Relaxed surfaces of Ni3SnGe2 (Immm)

Miller indices refer to the conventional cell with roughly a = 5.1 Å, b = 7.8 Å, c = 8.8 Å. A slab's termination, or an adsorbate's site, needn't be the most stable one. Unless it was free, the lattice is the bulk crystal's, which may come from another functional.

A (010) slab (12 Ge, 18 Ni and 6 Sn atoms), relaxed in r2SCAN with the first 20 atoms held:
36
Lattice="5.185 0 0 0 8.9662 0 0 0 24.2774" pbc="T T F"
Sn 0 4.483 5.928
Sn 2.592 0 6.004
Ni 2.592 4.483 6.424
Ni 0 0 6.508
Ni 1.306 2.263 6.458
Ni 3.879 2.263 6.458
Ni 1.306 6.703 6.458
Ni 3.879 6.703 6.458
Ge 0 1.577 8.254
Ge 2.592 3.05 8.275
Ge 2.592 5.916 8.275
Ge 0 7.389 8.254
Sn 2.592 0 9.699
Ni 0 0 10.124
Ni 1.296 2.242 10.174
Ni 3.889 2.242 10.174
Ni 2.592 4.483 10.224
Ni 1.296 6.725 10.174
Ni 3.889 6.725 10.174
Sn 0 4.483 10.649
Ge 0 1.37 12.098
Ge 2.592 2.851 12.063
Ge 2.592 6.115 12.063
Ge 0 7.596 12.098
Sn 0 4.483 13.56
Ni 2.592 4.483 13.825
Ni 1.292 2.212 13.964
Ni 3.893 2.212 13.964
Ni 1.292 6.754 13.964
Ni 3.893 6.754 13.964
Sn 2.592 0 14.232
Ni 0 0 14.31
Ge 2.592 3.126 15.856
Ge 2.592 5.841 15.856
Ge 0 1.774 15.996
Ge 0 7.192 15.996

A (010) slab with H added as an adsorbate (24 Ge, 1 H, 36 Ni and 12 Sn atoms), relaxed in r2SCAN with the first 40 atoms held:
73
Lattice="5.185 8.9662 0 -5.185 8.9662 0 0 0 24.2774" pbc="T T F"
Sn 0 4.483 5.928
Sn 0 13.449 5.928
Sn -2.592 8.966 6.004
Sn 2.592 8.966 6.004
Ni -2.592 4.483 6.424
Ni 2.592 4.483 6.424
Ni 0 0 6.508
Ni -1.306 2.263 6.458
Ni 1.306 2.263 6.458
Ni -1.306 6.703 6.458
Ni 1.306 6.703 6.458
Ni 0 8.966 6.508
Ni -1.306 11.229 6.458
Ni 1.306 11.229 6.458
Ni -1.306 15.669 6.458
Ni 1.306 15.669 6.458
Ge 0 1.577 8.254
Ge -2.592 5.916 8.275
Ge 2.592 5.916 8.275
Ge 0 7.389 8.254
Ge 0 10.543 8.254
Ge -2.592 12.016 8.275
Ge 2.592 12.016 8.275
Ge 0 16.355 8.254
Sn -2.592 8.966 9.699
Sn 2.592 8.966 9.699
Ni 0 0 10.124
Ni 0 8.966 10.124
Ni -1.296 2.242 10.174
Ni 1.296 2.242 10.174
Ni -2.592 4.483 10.224
Ni 2.592 4.483 10.224
Ni -3.889 6.725 10.174
Ni -1.296 6.725 10.174
Ni 1.296 6.725 10.174
Ni 3.889 6.725 10.174
Ni -1.296 11.208 10.174
Ni 1.296 11.208 10.174
Sn 0 4.483 10.649
Sn 0 13.449 10.649
Ge 0 1.411 12.13
Ge -2.57 6.122 12.057
Ge 2.57 6.122 12.057
Ge 0 7.582 12.105
Ge 0 10.305 12.074
Ge -2.646 11.804 12.074
Ge 2.646 11.804 12.074
Ge 0 16.583 12.085
Sn 0 13.455 13.547
Sn 0 4.488 13.572
Ni -2.58 13.459 13.799
Ni 2.58 13.459 13.799
Ni -3.887 6.751 13.923
Ni 3.887 6.751 13.923
Ni -1.274 11.173 13.879
Ni 1.274 11.173 13.879
Ni -1.286 6.749 14
Ni 1.286 6.749 14
Ni -3.857 11.208 14.132
Ni 3.857 11.208 14.132
Sn -2.577 8.963 14.199
Sn 2.577 8.963 14.199
Ni 0 8.966 14.347
Ni 0 17.895 14.272
Ge -2.652 5.843 15.849
Ge 2.652 5.843 15.849
Ge -2.418 12.129 15.847
Ge 2.418 12.129 15.847
Ge 0 1.625 15.909
Ge 0 7.195 16.026
Ge 0 10.783 15.964
Ge 0 16.143 15.964
H 0 1.587 17.433

A (010) slab with Cl added as an adsorbate (1 Cl, 24 Ge, 36 Ni and 12 Sn atoms), relaxed in r2SCAN with the first 40 atoms held:
73
Lattice="5.185 8.9662 0 -5.185 8.9662 0 0 0 24.2774" pbc="T T F"
Sn 0 4.483 5.928
Sn 0 13.449 5.928
Sn -2.592 8.966 6.004
Sn 2.592 8.966 6.004
Ni -2.592 4.483 6.424
Ni 2.592 4.483 6.424
Ni 0 0 6.508
Ni -1.306 2.263 6.458
Ni 1.306 2.263 6.458
Ni -1.306 6.703 6.458
Ni 1.306 6.703 6.458
Ni 0 8.966 6.508
Ni -1.306 11.229 6.458
Ni 1.306 11.229 6.458
Ni -1.306 15.669 6.458
Ni 1.306 15.669 6.458
Ge 0 1.577 8.254
Ge -2.592 5.916 8.275
Ge 2.592 5.916 8.275
Ge 0 7.389 8.254
Ge 0 10.543 8.254
Ge -2.592 12.016 8.275
Ge 2.592 12.016 8.275
Ge 0 16.355 8.254
Sn -2.592 8.966 9.699
Sn 2.592 8.966 9.699
Ni 0 0 10.124
Ni 0 8.966 10.124
Ni -1.296 2.242 10.174
Ni 1.296 2.242 10.174
Ni -2.592 4.483 10.224
Ni 2.592 4.483 10.224
Ni -3.889 6.725 10.174
Ni -1.296 6.725 10.174
Ni 1.296 6.725 10.174
Ni 3.889 6.725 10.174
Ni -1.296 11.208 10.174
Ni 1.296 11.208 10.174
Sn 0 4.483 10.649
Sn 0 13.449 10.649
Ge 2.592 6.098 12.042
Ge 2.592 11.834 12.042
Ge 0.042 1.368 12.104
Ge -2.592 6.142 12.084
Ge -0.042 7.598 12.104
Ge -0.042 10.334 12.104
Ge -2.592 11.79 12.084
Ge 0.042 16.564 12.104
Sn 0 4.483 13.567
Sn 0 13.449 13.567
Ni 2.592 4.49 13.814
Ni 2.592 13.442 13.814
Ni 1.298 6.757 13.913
Ni 3.887 6.757 13.913
Ni 1.298 11.175 13.913
Ni 3.887 11.175 13.913
Ni -3.886 6.75 14.023
Ni -1.299 6.75 14.023
Ni -3.886 11.183 14.023
Ni -1.299 11.183 14.023
Sn 2.592 8.966 14.192
Ni 0.012 8.966 14.268
Ni 5.173 8.966 14.268
Sn -2.592 8.966 14.702
Ge 2.592 5.879 15.83
Ge 2.592 12.053 15.83
Ge -2.592 5.795 15.877
Ge -2.592 12.138 15.877
Ge -0.06 1.769 15.981
Ge 0.06 7.197 15.981
Ge 0.06 10.735 15.981
Ge -0.06 16.163 15.981
Cl -2.592 8.966 17.197

A (010) slab (24 Ge, 36 Ni and 12 Sn atoms), relaxed in r2SCAN with the first 40 atoms held:
72
Lattice="5.185 8.9662 0 -5.185 8.9662 0 0 0 24.2774" pbc="T T F"
Sn 0 4.483 5.928
Sn 0 13.449 5.928
Sn -2.592 8.966 6.004
Sn 2.592 8.966 6.004
Ni -2.592 4.483 6.424
Ni 2.592 4.483 6.424
Ni 0 0 6.508
Ni -1.306 2.263 6.458
Ni 1.306 2.263 6.458
Ni -1.306 6.703 6.458
Ni 1.306 6.703 6.458
Ni 0 8.966 6.508
Ni -1.306 11.229 6.458
Ni 1.306 11.229 6.458
Ni -1.306 15.669 6.458
Ni 1.306 15.669 6.458
Ge 0 1.577 8.254
Ge -2.592 5.916 8.275
Ge 2.592 5.916 8.275
Ge 0 7.389 8.254
Ge 0 10.543 8.254
Ge -2.592 12.016 8.275
Ge 2.592 12.016 8.275
Ge 0 16.355 8.254
Sn -2.592 8.966 9.699
Sn 2.592 8.966 9.699
Ni 0 0 10.124
Ni 0 8.966 10.124
Ni -1.296 2.242 10.174
Ni 1.296 2.242 10.174
Ni -2.592 4.483 10.224
Ni 2.592 4.483 10.224
Ni -3.889 6.725 10.174
Ni -1.296 6.725 10.174
Ni 1.296 6.725 10.174
Ni 3.889 6.725 10.174
Ni -1.296 11.208 10.174
Ni 1.296 11.208 10.174
Sn 0 4.483 10.649
Sn 0 13.449 10.649
Ge 0.004 1.367 12.099
Ge -2.592 6.112 12.063
Ge 2.592 6.11 12.061
Ge -0.004 7.599 12.099
Ge -0.004 10.333 12.099
Ge -2.592 11.821 12.063
Ge 2.592 11.822 12.061
Ge 0.004 16.566 12.099
Sn 0 4.483 13.565
Sn 0 13.449 13.565
Ni -2.592 4.482 13.831
Ni 2.592 4.484 13.831
Ni -3.891 6.751 13.966
Ni -1.294 6.751 13.966
Ni 1.293 6.756 13.96
Ni 3.892 6.756 13.96
Ni -3.891 11.181 13.966
Ni -1.294 11.181 13.966
Ni 1.293 11.176 13.96
Ni 3.892 11.176 13.96
Sn -2.592 8.966 14.236
Sn 2.592 8.966 14.222
Ni -5.182 8.966 14.316
Ni -0.003 8.966 14.316
Ge -2.592 5.838 15.863
Ge 2.592 5.844 15.857
Ge -2.592 12.095 15.863
Ge 2.592 12.088 15.857
Ge -0.002 1.779 15.994
Ge 0.002 7.188 15.994
Ge 0.002 10.745 15.994
Ge -0.002 16.154 15.994
